Relaxed surfaces of Ba3In2Sn2Br2 (P63/mmc)

Miller indices refer to the conventional cell with roughly a = 5.0 Å, c = 29.7 Å. A slab's termination, or an adsorbate's site, needn't be the most stable one. Unless it was free, the lattice is the bulk crystal's, which may come from another functional.

A (0001) slab (6 Ba, 4 Br, 4 In and 4 Sn atoms), relaxed in r2SCAN+rVV10:
18
Lattice="4.9893 0 0 -2.4947 4.3209 0 0 0 42.9265" pbc="T T F"
Br 0 2.881 7.792
Ba 2.495 1.44 9.248
Sn 0 0 11.49
In 0 2.881 12.33
Ba 2.495 1.44 14.123
In 0 2.881 15.914
Sn 0 0 16.758
Ba 2.495 1.44 18.993
Br 0 2.881 20.355
Br 2.495 1.44 22.571
Ba 0 2.881 23.933
Sn 0 0 26.169
In 2.495 1.44 27.013
Ba 0 2.881 28.803
In 2.495 1.44 30.596
Sn 0 0 31.436
Ba 0 2.881 33.678
Br 2.495 1.44 35.135

A (10-14) slab (18 Ba, 12 Br, 12 In and 12 Sn atoms), relaxed in r2SCAN+rVV10:
54
Lattice="4.9893 0 0 0 34.0541 0 0 0 27.6389" pbc="T T F"
In 0 7.078 8.24
Ba 2.495 9.674 8.371
Br 2.495 28.134 8.501
Br 2.495 12.806 9.395
Ba 0 26.263 9.393
Sn 2.495 23.439 9.53
Ba 0 3.368 9.562
Sn 2.495 6.23 9.639
In 2.495 1.023 9.85
Br 0 10.147 10.195
Ba 2.495 19.732 10.535
Sn 0 17.09 10.624
Ba 2.495 31.113 10.556
In 0 22.596 10.704
Sn 0 33.781 10.777
Br 0 29.192 11.124
Ba 0 13.378 11.48
In 2.495 4.246 11.86
In 2.495 16.508 12.025
Ba 0 7.511 12.161
Br 0 25.916 12.573
Sn 0 21.294 13.314
Ba 2.495 23.993 13.315
Ba 2.495 1.156 13.368
Sn 0 4.182 13.486
In 0 32.766 13.51
Br 0 10.763 13.574
Br 2.495 7.94 14.065
In 2.495 19.991 14.129
Sn 2.495 14.521 14.153
Ba 0 17.547 14.271
Ba 0 28.764 14.324
Sn 2.495 31.464 14.325
Br 2.495 26.841 15.066
Ba 2.495 11.192 15.478
In 0 2.195 15.614
In 0 14.457 15.779
Ba 2.495 5.325 16.159
Br 2.495 23.565 16.515
Sn 2.495 18.976 16.862
In 2.495 30.161 16.935
Sn 2.495 1.613 17.015
Ba 0 21.644 17.083
Ba 0 33.025 17.104
Br 2.495 8.556 17.444
In 0 17.68 17.789
Sn 0 12.473 18
Ba 2.495 15.335 18.077
Sn 0 29.318 18.109
Br 0 5.898 18.244
Ba 2.495 26.495 18.246
Br 0 24.624 19.138
Ba 0 9.029 19.268
In 2.495 11.625 19.399

A (11-20) slab (30 Ba, 20 Br, 20 In and 20 Sn atoms), relaxed in r2SCAN+rVV10:
90
Lattice="8.6418 0 0 0 29.3422 0 0 0 25.7787" pbc="T T F"
Br 5.93 1.038 7.462
Br 5.93 13.633 7.462
Br 2.712 15.709 7.462
Br 2.712 28.304 7.462
Ba 2.852 7.336 7.829
Ba 5.79 22.007 7.829
Ba 3.002 2.32 7.865
In 6.048 5.556 7.856
In 6.048 9.115 7.856
Ba 3.002 12.351 7.865
Ba 5.64 16.991 7.865
In 2.594 20.227 7.856
In 2.594 23.787 7.856
Ba 5.64 27.022 7.865
Sn 0.216 4.766 7.96
Sn 0.216 9.905 7.96
Sn 8.426 19.437 7.96
Sn 8.426 24.576 7.96
Ba 7.24 2.361 10.181
Ba 7.24 12.311 10.181
Ba 1.401 17.032 10.181
Ba 1.401 26.982 10.181
Br 1.542 1.026 10.321
Sn 4.471 4.716 10.321
Sn 4.471 9.955 10.321
Br 1.542 13.645 10.321
Br 7.1 15.697 10.321
Sn 4.17 19.388 10.321
Sn 4.17 24.626 10.321
Br 7.1 28.316 10.321
In 1.577 5.152 10.41
In 1.577 9.519 10.41
In 7.065 19.823 10.41
In 7.065 24.19 10.41
Ba 7.437 7.336 10.558
Ba 1.204 22.007 10.558
Br 5.882 1.141 12.889
Ba 2.96 2.366 12.889
Sn 0.121 4.662 12.889
In 5.843 5.284 12.889
Ba 3.01 7.336 12.889
In 5.843 9.387 12.889
Sn 0.121 10.009 12.889
Ba 2.96 12.305 12.889
Br 5.882 13.53 12.889
Br 2.76 15.812 12.889
Ba 5.681 17.037 12.889
Sn 8.521 19.333 12.889
In 2.799 19.955 12.889
Ba 5.632 22.007 12.889
In 2.799 24.058 12.889
Sn 8.521 24.68 12.889
Ba 5.681 26.976 12.889
Br 2.76 28.201 12.889
Ba 7.437 7.336 15.22
Ba 1.204 22.007 15.22
In 1.577 5.152 15.368
In 1.577 9.519 15.368
In 7.065 19.823 15.368
In 7.065 24.19 15.368
Br 1.542 1.026 15.458
Sn 4.471 4.716 15.457
Sn 4.471 9.955 15.457
Br 1.542 13.645 15.458
Br 7.1 15.697 15.458
Sn 4.17 19.388 15.457
Sn 4.17 24.626 15.457
Br 7.1 28.316 15.458
Ba 7.24 2.361 15.598
Ba 7.24 12.311 15.598
Ba 1.401 17.032 15.598
Ba 1.401 26.982 15.598
Sn 0.216 4.766 17.818
Sn 0.216 9.905 17.818
Sn 8.426 19.437 17.818
Sn 8.426 24.576 17.818
Ba 3.002 2.32 17.914
In 6.048 5.556 17.923
In 6.048 9.115 17.923
Ba 3.002 12.351 17.914
Ba 5.64 16.991 17.914
In 2.594 20.227 17.923
In 2.594 23.787 17.923
Ba 5.64 27.022 17.914
Ba 2.852 7.336 17.95
Ba 5.79 22.007 17.95
Br 5.93 1.038 18.317
Br 5.93 13.633 18.317
Br 2.712 15.709 18.317
Br 2.712 28.304 18.317

A (10-13) slab (18 Ba, 12 Br, 12 In and 12 Sn atoms), relaxed in r2SCAN+rVV10 with the first 20 atoms held:
54
Lattice="4.9893 0 0 2.4947 32.0779 0 0 0 28.9843" pbc="T T F"
In 2.495 2.167 12.448
Br 4.989 26.99 12.393
In 2.495 17.915 13.107
Ba 4.989 14.514 13.18
Ba 2.495 25.163 13.16
Sn 4.989 0.808 13.423
Sn 4.989 22.54 13.576
Ba 4.989 8.833 13.819
Ba 4.989 30.262 13.838
In 2.495 5.433 13.891
In 2.495 21.181 14.55
Br 2.495 28.435 14.606
Ba 4.989 18.966 15.146
Br 4.989 12.105 15.264
Sn 2.495 15.974 15.399
Sn 4.989 5.628 15.552
Br 2.495 9.496 15.686
Ba 2.495 2.636 15.805
Br 2.495 25.244 16.345
In 4.989 0.421 16.401
Ba 2.495 5.981 8.024
Br 2.495 28.837 8.122
In 4.989 3.649 8.307
Ba 4.989 27.048 9.193
Sn 2.495 2.583 9.53
Sn 2.495 24.231 9.518
Ba 2.495 31.98 9.81
In 4.989 7.598 9.873
Ba 2.495 10.601 10.137
Br 4.989 30.153 10.636
In 4.989 23.505 10.794
Ba 2.495 20.71 11.002
Br 2.495 13.85 11.092
Sn 2.495 7.344 11.554
Sn 4.989 18.161 11.6
Ba 4.989 4.467 11.768
Br 4.989 11.317 11.82
Ba 2.495 12.851 17.055
In 4.989 16.129 17.064
Ba 4.989 23.381 17.168
Sn 2.495 20.72 17.486
Sn 4.989 31.395 17.541
Ba 2.495 7.043 17.816
Ba 2.495 28.481 17.821
In 4.989 2.708 18.338
In 4.989 19.536 18.588
Br 4.989 26.734 18.823
Br 2.495 10.252 19.068
Ba 2.495 17.233 19.227
Sn 2.495 1.704 19.438
Sn 4.989 14.316 19.443
Br 4.989 7.616 19.918
Ba 4.989 10.899 20.84
In 2.495 13.521 20.87

A (10-13) slab (30 Ba, 20 Br, 20 In and 20 Sn atoms), relaxed in r2SCAN+rVV10 with the first 20 atoms held:
90
Lattice="4.9893 0 0 2.4947 32.0779 0 0 0 36.889" pbc="T T F"
Br 2.495 25.244 16.345
In 4.989 0.421 16.401
Ba 2.495 12.768 17.132
In 4.989 16.169 17.06
Ba 4.989 23.417 17.113
Sn 4.989 31.14 17.375
Sn 2.495 20.794 17.528
In 4.989 3.687 17.844
Ba 2.495 7.087 17.771
Ba 2.495 28.516 17.791
In 4.989 19.435 18.502
Br 4.989 26.689 18.558
Ba 2.495 17.22 19.098
Br 2.495 10.359 19.217
Sn 4.989 14.228 19.351
Sn 2.495 3.882 19.504
Br 4.989 7.75 19.639
Ba 4.989 0.89 19.757
Br 4.989 23.498 20.298
In 4.989 30.753 20.353
Ba 2.495 5.973 8.068
Br 2.495 28.835 8.102
In 4.989 3.671 8.308
Ba 4.989 27.043 9.179
Sn 2.495 2.588 9.532
Sn 2.495 24.259 9.585
Ba 2.495 31.991 9.756
In 4.989 7.517 9.916
Ba 2.495 10.519 10.106
Br 4.989 30.205 10.584
Br 2.495 13.785 10.802
In 4.989 23.504 10.83
Ba 2.495 20.672 11.063
Sn 2.495 7.361 11.625
Sn 4.989 18.058 11.557
Ba 4.989 4.434 11.8
Br 4.989 11.261 11.801
In 2.495 2.109 12.416
Br 4.989 27.147 12.37
Ba 4.989 14.558 12.811
In 2.495 17.731 13.04
Ba 2.495 25.305 13.196
Sn 4.989 0.843 13.425
Sn 4.989 22.534 13.574
Ba 4.989 30.3 13.811
In 2.495 5.482 13.911
Ba 4.989 8.822 13.883
In 2.495 21.309 14.577
Br 2.495 28.482 14.615
Ba 4.989 18.981 15.139
Br 4.989 12.271 15.182
Sn 2.495 16.012 15.423
Sn 4.989 5.596 15.551
Br 2.495 9.554 15.715
Ba 2.495 2.639 15.793
In 2.495 14.379 21.001
Ba 4.989 11.013 21.078
Ba 2.495 21.672 21.1
Sn 2.495 29.39 21.227
Sn 4.989 19.049 21.477
Ba 4.989 5.284 21.721
Ba 4.989 26.717 21.712
In 2.495 2.043 21.895
In 2.495 17.792 22.496
Br 2.495 24.87 22.608
Ba 4.989 15.505 23.05
Br 4.989 8.557 23.142
Sn 2.495 12.498 23.291
Sn 4.989 1.994 23.516
Br 2.495 5.936 23.587
Ba 4.989 31.157 23.808
In 2.495 28.588 24.01
Br 2.495 21.716 24.334
Ba 2.495 9.349 24.914
In 4.989 12.684 24.952
Ba 4.989 19.879 25.166
Sn 4.989 27.569 25.245
Sn 2.495 17.21 25.381
Ba 2.495 3.578 25.724
Ba 2.495 24.785 25.786
In 2.495 30.448 26.413
In 4.989 16.069 26.573
Br 4.989 23.029 26.87
Br 2.495 6.773 26.952
Ba 2.495 13.749 27.111
Sn 4.989 10.815 27.285
Sn 4.989 29.563 27.462
Br 4.989 4.144 27.833
Ba 4.989 7.43 28.722
In 2.495 10.047 28.728

A (10-12) slab (18 Ba, 12 Br, 12 In and 12 Sn atoms), relaxed in r2SCAN+rVV10 with the first 18 atoms held:
54
Lattice="4.9893 0 0 0 30.5883 0 0 0 27.8617" pbc="T T F"
In 2.495 3.29 12.045
Ba 0 10.077 12.542
Ba 0 20.296 12.549
Br 2.495 26.677 12.927
In 2.495 6.715 13.054
Sn 0 2.068 13.187
Sn 2.495 17.362 13.187
Br 0 13.508 13.553
Ba 0 24.964 13.924
Ba 2.495 30.108 13.938
Br 2.495 10.976 14.309
Sn 0 7.122 14.675
Sn 2.495 22.417 14.675
In 0 17.77 14.808
Br 0 28.396 14.935
Ba 2.495 4.188 15.312
Ba 2.495 14.407 15.319
In 0 21.195 15.817
In 0 4.973 8.132
Br 0 27.964 8.386
Ba 2.495 10.976 8.512
Ba 2.495 21.37 8.576
In 0 8.145 8.719
Br 2.495 14.469 8.937
Sn 2.495 3.447 9.057
Sn 0 18.856 9.119
Ba 0 0.893 9.698
Ba 2.495 26.469 9.773
Br 0 12.084 10.094
Sn 0 23.61 10.378
Sn 2.495 8.148 10.501
In 2.495 18.574 10.609
Br 2.495 29.678 10.719
Ba 0 15.426 10.819
Ba 0 5.468 11.308
In 2.495 22.82 11.777
In 0 1.665 16.085
Ba 2.495 19.017 16.553
Ba 2.495 9.059 17.043
Br 0 25.394 17.143
In 0 5.911 17.253
Sn 0 16.336 17.361
Sn 2.495 0.875 17.484
Br 2.495 12.401 17.767
Ba 0 28.604 18.088
Ba 2.495 23.591 18.164
Sn 2.495 5.629 18.743
Sn 0 21.038 18.805
Br 0 10.016 18.924
In 2.495 16.34 19.143
Ba 0 3.115 19.285
Ba 0 13.508 19.349
Br 2.495 27.109 19.475
In 2.495 19.512 19.73
